Relaxed structures from a DFT study of a regular O atom near the interface of amorphous Al2O3 on bixbyite In2O3(001)

They can include metastable forms and reference structures, such as a clean host or a free molecule. Learned potentials proposed many of the starting structures, and made any amorphous part.

A reaction's end (Al44HIn48O138, charge +1), relaxed in HSE06:
231
Lattice="10.1571 0 0 0 10.1571 0 0 0 26.5713" pbc="T T T"
O 9.552 3.179 0.034
O 6.505 3.958 0.185
O 1.939 4.516 0.225
O 3.844 9.403 0.343
In 2.624 7.731 0.982
In 0.086 4.915 1.084
In 0.193 9.804 1.117
In 7.855 2.649 1.178
In 2.712 2.798 1.216
In 5.317 5.383 1.23
In 7.606 7.703 1.175
In 5.249 0.511 1.274
O 9.291 1.207 2.124
O 6.301 9.052 2.135
O 4.186 4.003 2.246
O 1.17 6.408 2.154
O 3.983 6.75 2.307
O 1.697 9.132 2.43
O 3.638 1.313 2.544
O 8.743 4.112 2.506
O 6.76 6.295 2.521
O 9.061 8.628 2.489
O 6.473 1.683 2.642
O 1.363 3.608 2.662
In 2.639 5.215 3.326
In 7.809 0.095 3.352
In 9.976 2.661 3.7
In 0.469 7.731 3.678
In 5.503 7.725 3.67
In 4.901 2.653 3.773
In 2.652 0.138 4.003
In 7.78 5.203 4.069
O 1.344 1.691 4.844
O 6.431 3.658 4.833
O 9.094 6.786 4.816
O 3.996 8.702 4.752
O 8.739 1.256 4.878
O 3.648 4.119 4.915
O 1.722 6.338 4.888
O 6.775 9.163 4.859
O 6.312 6.419 5.237
O 1.247 9.098 5.216
O 4.087 1.315 5.28
O 9.201 4.019 5.273
In 0.15 0.487 6.232
In 2.683 2.694 6.238
In 7.772 2.684 6.237
In 5.213 4.885 6.244
In 0.15 5.571 6.237
In 2.669 7.764 6.221
In 7.746 7.764 6.218
In 5.224 9.954 6.21
O 6.334 1.352 7.184
O 1.271 4.043 7.221
O 4.096 6.43 7.204
O 9.176 9.113 7.177
O 3.641 9.197 7.544
O 1.714 1.278 7.591
O 9.117 1.723 7.648
O 6.797 4.12 7.565
O 8.732 6.359 7.562
O 6.407 8.747 7.624
O 4.024 3.659 7.679
O 1.335 6.809 7.652
In 7.751 0.165 8.398
In 2.686 5.243 8.44
In 4.862 7.793 8.748
In 0.498 2.704 8.767
In 5.579 2.71 8.776
In 9.953 7.788 8.758
In 2.685 0.172 9.105
In 7.771 5.252 9.094
O 6.418 6.833 9.838
O 6.803 1.299 9.936
O 4.023 1.745 9.941
O 9.127 3.68 9.879
O 1.33 8.77 9.887
O 8.728 9.222 9.93
O 1.715 4.138 9.996
O 3.64 6.391 9.971
O 6.375 4.078 10.313
O 9.198 6.445 10.333
O 4.091 9.165 10.313
O 1.263 1.378 10.359
In 5.21 0.547 11.306
In 2.683 2.703 11.345
In 7.8 2.733 11.275
In 0.154 4.902 11.304
In 5.262 5.629 11.28
In 2.687 7.837 11.291
In 7.731 7.805 11.266
In 0.121 10.014 11.285
O 4.14 4.067 12.186
O 6.296 9.16 12.218
O 9.195 1.395 12.378
O 1.249 6.448 12.351
O 6.434 1.831 12.615
O 6.812 6.389 12.607
O 9.097 8.791 12.628
O 8.784 4.141 12.657
O 4.035 6.908 12.689
O 1.681 9.213 12.652
O 1.391 3.678 12.782
O 3.627 1.349 12.857
In 7.69 0.16 13.402
In 2.758 5.303 13.396
In 4.946 2.786 13.813
In 0.394 7.773 13.77
In 10.01 2.758 13.92
In 5.523 7.789 13.909
In 7.903 5.343 14.154
In 2.555 0.098 14.252
O 3.974 4.39 14.847
O 8.945 7.006 14.886
O 6.981 9.005 14.855
O 6.75 3.623 15.049
O 4.165 9.126 14.992
O 1.085 1.441 15.106
O 8.694 1.153 15.191
O 5.807 1.335 15.185
O 2.11 6.284 15.248
O 6.167 6.224 15.265
O 9.383 4.176 15.379
O 1.112 8.922 15.423
Al 7.282 2.057 15.764
Al 7.977 8.092 15.911
Al 4.774 0.245 16.051
Al 10.142 0.2 16.09
Al 5.959 4.758 16.175
O 3.358 1.242 16.344
Al 3.105 4.998 16.294
O 1.67 3.921 16.478
Al 1.703 7.377 16.62
Al 0.108 4.813 16.746
Al 1.911 2.127 16.763
O 9.12 9.074 16.897
O 4.638 4.104 17.171
O 0.191 6.536 17.248
O 7.015 7.675 17.34
O 7.424 4.913 17.36
O 0.612 1.114 17.547
O 7.364 2.12 17.539
O 5.653 10.037 17.509
O 3.07 6.296 17.564
O 1.429 8.585 17.966
Al 9.831 8.13 18.306
Al 8.013 3.554 18.379
O 9.789 4.006 18.379
Al 7.415 6.343 18.359
Al 5.867 8.5 18.439
O 2.416 2.812 18.571
Al 4.141 3.217 18.597
Al 6.574 0.899 18.684
O 4.203 8.259 18.958
Al 3.847 6.434 19.232
O 5.902 6.491 19.235
Al 0.733 0.713 19.276
Al 2.566 8.742 19.261
O 5.016 1.809 19.395
O 8.732 6.977 19.398
Al 1.079 3.607 19.471
O 6.826 9.455 19.559
O 9.737 9.514 19.616
O 6.901 3.9 19.691
O 4.195 4.601 19.687
O 2.441 0.263 19.777
O 7.72 1.455 20.047
O 2.205 7.24 20.074
O 0.294 2.18 20.218
Al 5.92 5.236 20.568
Al 4.006 0.842 20.7
O 1.823 4.729 20.659
Al 8.227 9.86 20.659
Al 6.492 2.553 20.909
O 4.328 6.289 21.245
Al 8.459 6.828 21.207
Al 1.493 6.369 21.408
Al 3.606 4.514 21.471
O 3.225 2.314 21.627
Al 9.288 2.279 21.625
O 7.233 5.705 21.663
O 5.551 1.196 21.755
O 5.392 3.907 21.762
O 7.83 8.404 21.783
O 3.737 9.457 21.77
O 9.961 6.183 21.914
O 9.158 0.543 22.038
H 4.04 2.482 22.141
O 7.76 2.98 22.089
Al 3.982 7.703 22.253
O 0.189 3.415 22.552
O 2.319 7.301 22.721
O 1.469 0.97 22.96
Al 1.832 2.839 22.992
Al 6.897 4.207 23.106
O 2.827 4.388 23.062
Al 2.922 0.003 23.181
Al 10.141 0.066 23.429
Al 9.924 5.001 23.355
Al 6.923 8.298 23.36
Al 5.741 1.148 23.518
O 5.212 7.748 23.514
O 0.104 8.555 23.946
O 6.901 10.008 24.012
O 4.091 0.916 24.107
O 8.405 4.698 24.121
O 6.102 5.389 24.147
O 6.133 2.721 24.165
O 7.954 7.386 24.424
O 0.874 5.838 24.464
Al 1.736 7.635 24.489
O 2.521 9.281 24.593
O 1.63 3.044 24.728
O 9.463 1.026 24.804
Al 4.84 6.314 24.937
Al 2.401 4.808 25.081
Al 7.486 5.817 25.243
O 3.128 6.725 25.299
Al 7.913 0.321 25.425
Al 9.452 7.769 25.412
O 4.197 4.57 25.549
Al 0.428 2.186 25.658
Al 5.307 3.194 25.66
Al 3.195 0.406 25.759
O 6.049 6.702 26.288
O 0.905 8.02 26.292
O 8.623 9.127 26.343
O 4.2 1.931 26.441
O 6.902 1.153 26.528
O 8.795 6.329 26.524
O 1.558 1.077 26.561

A reaction's end (Al44HIn48O138, charge +1), relaxed in HSE06:
231
Lattice="10.1571 0 0 0 10.1571 0 0 0 26.5713" pbc="T T T"
O 1.486 1.063 0.03
O 1.9 4.431 0.141
O 6.447 3.897 0.267
O 3.804 9.359 0.455
In 2.6 7.663 1.007
In 0.08 4.892 1.053
In 0.156 9.793 1.149
In 7.861 2.628 1.187
In 2.704 2.804 1.216
In 7.606 7.695 1.169
In 5.255 0.492 1.284
In 5.328 5.385 1.255
O 9.271 1.205 2.14
O 1.164 6.38 2.135
O 6.301 9.037 2.136
O 4.169 3.992 2.233
O 3.981 6.721 2.337
O 1.673 9.112 2.442
O 3.626 1.312 2.519
O 8.744 4.106 2.492
O 6.769 6.293 2.526
O 9.047 8.614 2.498
O 6.461 1.663 2.649
O 1.35 3.61 2.648
In 2.633 5.198 3.346
In 7.798 0.086 3.372
In 9.972 2.661 3.707
In 0.464 7.717 3.685
In 5.501 7.718 3.682
In 4.896 2.648 3.772
In 2.645 0.129 3.997
In 7.781 5.196 4.07
O 3.988 8.699 4.747
O 1.341 1.686 4.834
O 6.428 3.654 4.824
O 9.088 6.779 4.817
O 8.735 1.253 4.882
O 3.647 4.108 4.912
O 1.713 6.333 4.883
O 6.765 9.153 4.863
O 6.311 6.412 5.237
O 1.241 9.093 5.219
O 4.079 1.306 5.264
O 9.197 4.014 5.268
In 0.147 0.482 6.238
In 2.679 2.685 6.241
In 7.766 2.681 6.242
In 5.212 4.881 6.248
In 0.142 5.566 6.246
In 2.663 7.764 6.226
In 7.74 7.758 6.228
In 5.215 9.951 6.215
O 6.326 1.351 7.178
O 1.268 4.038 7.213
O 4.09 6.429 7.197
O 9.169 9.108 7.176
O 3.635 9.197 7.541
O 1.709 1.274 7.585
O 9.113 1.72 7.646
O 6.794 4.119 7.559
O 8.727 6.354 7.561
O 1.328 6.806 7.647
O 6.4 8.746 7.623
O 4.021 3.656 7.671
In 7.745 0.163 8.403
In 2.682 5.242 8.441
In 0.492 2.704 8.77
In 5.574 2.709 8.781
In 4.856 7.793 8.754
In 9.95 7.789 8.764
In 2.68 0.172 9.109
In 7.765 5.252 9.099
O 6.415 6.836 9.835
O 6.796 1.3 9.931
O 4.015 1.745 9.933
O 9.12 3.682 9.872
O 1.328 8.771 9.884
O 8.726 9.222 9.928
O 1.708 4.138 9.985
O 3.634 6.395 9.963
O 6.368 4.08 10.305
O 9.194 6.447 10.329
O 4.087 9.167 10.31
O 1.258 1.378 10.352
In 5.2 0.552 11.314
In 2.68 2.705 11.344
In 7.793 2.736 11.275
In 0.149 4.905 11.304
In 5.257 5.632 11.282
In 2.684 7.841 11.296
In 7.729 7.81 11.272
In 0.119 10.017 11.293
O 4.133 4.07 12.172
O 6.295 9.165 12.214
O 1.243 6.455 12.35
O 9.187 1.399 12.369
O 6.425 1.838 12.611
O 8.773 4.146 12.646
O 6.809 6.392 12.601
O 9.098 8.794 12.628
O 4.034 6.909 12.681
O 1.683 9.22 12.65
O 3.625 1.35 12.845
O 1.378 3.683 12.764
In 7.684 0.166 13.406
In 2.748 5.306 13.392
In 4.936 2.789 13.819
In 0.401 7.782 13.784
In 10.001 2.766 13.916
In 5.519 7.791 13.912
In 7.899 5.351 14.15
In 2.555 0.107 14.261
O 3.931 4.368 14.827
O 8.941 7.015 14.877
O 6.983 9.006 14.852
O 6.741 3.63 15.045
O 4.169 9.124 14.979
O 1.073 1.454 15.088
O 8.688 1.163 15.184
O 5.809 1.331 15.175
O 2.134 6.314 15.248
O 6.154 6.222 15.255
O 9.377 4.193 15.361
O 1.117 8.942 15.423
Al 7.274 2.064 15.76
Al 7.986 8.104 15.913
Al 4.776 0.24 16.045
Al 10.144 0.211 16.082
Al 5.989 4.773 16.192
O 3.349 1.241 16.291
Al 3.102 5.008 16.288
O 1.659 3.934 16.445
Al 1.718 7.371 16.646
Al 1.912 2.142 16.742
Al 0.1 4.819 16.737
O 9.13 9.085 16.892
O 4.642 4.135 17.15
O 0.185 6.545 17.233
O 7.033 7.679 17.339
O 7.443 4.922 17.352
O 0.621 1.121 17.53
O 7.343 2.138 17.53
O 5.637 10.036 17.511
O 3.042 6.277 17.592
O 1.439 8.582 17.985
Al 9.841 8.137 18.304
Al 8.017 3.556 18.383
O 9.791 4.004 18.358
Al 7.439 6.347 18.363
O 2.42 2.825 18.523
Al 5.867 8.486 18.451
Al 4.138 3.257 18.575
Al 6.55 0.916 18.678
O 4.196 8.248 18.94
O 5.938 6.527 19.236
Al 0.738 0.72 19.26
Al 3.811 6.44 19.283
Al 2.58 8.763 19.285
O 5.022 1.877 19.373
O 8.759 6.981 19.398
Al 1.085 3.602 19.451
O 6.833 9.478 19.544
O 9.735 9.527 19.602
O 6.929 3.963 19.698
O 4.201 4.604 19.7
O 2.434 0.285 19.776
O 7.738 1.504 20.017
O 2.216 7.269 20.123
O 0.274 2.184 20.19
O 1.809 4.727 20.619
Al 5.893 5.307 20.595
Al 8.225 9.869 20.623
Al 3.934 1.023 20.745
Al 6.472 2.605 20.858
O 4.373 6.354 21.204
Al 8.502 6.831 21.2
O 3.082 2.429 21.522
Al 3.602 4.235 21.464
Al 1.577 6.327 21.455
Al 9.232 2.28 21.56
O 5.579 1.214 21.665
O 7.262 5.721 21.682
O 5.422 3.945 21.77
O 7.848 8.408 21.765
O 3.753 9.506 21.78
O 10.008 6.202 21.925
O 9.112 0.551 22.016
O 7.713 2.948 22.113
Al 4.016 7.737 22.218
O 0.135 3.407 22.524
Al 1.8 2.825 22.827
O 2.366 7.352 22.761
O 1.433 0.923 22.909
O 2.746 4.464 23.032
Al 6.901 4.264 23.062
Al 2.869 10.143 23.143
Al 9.936 5.009 23.329
Al 6.926 8.316 23.323
Al 10.1 0.069 23.387
Al 5.885 1.236 23.369
O 5.223 7.774 23.515
O 4.105 1.077 23.909
O 0.156 8.582 23.956
O 6.897 10.041 23.979
H 3.825 1.988 24.055
O 8.413 4.735 24.1
O 6.116 5.415 24.15
O 6.13 2.741 24.188
O 7.968 7.446 24.415
O 0.886 5.83 24.467
Al 1.778 7.645 24.508
O 1.692 2.931 24.627
O 2.622 9.34 24.634
O 9.444 1.026 24.779
Al 4.84 6.317 24.934
Al 2.397 4.751 24.995
Al 7.51 5.873 25.197
Al 7.902 0.328 25.416
O 3.148 6.743 25.352
Al 9.475 7.797 25.403
O 4.186 4.529 25.495
Al 0.427 2.19 25.604
Al 5.314 3.175 25.689
Al 3.048 0.331 25.951
O 6.06 6.686 26.295
O 0.926 8.043 26.284
O 8.626 9.142 26.345
O 4.134 1.853 26.36
O 6.878 1.141 26.528
O 8.807 6.348 26.502
O 9.534 3.164 26.564
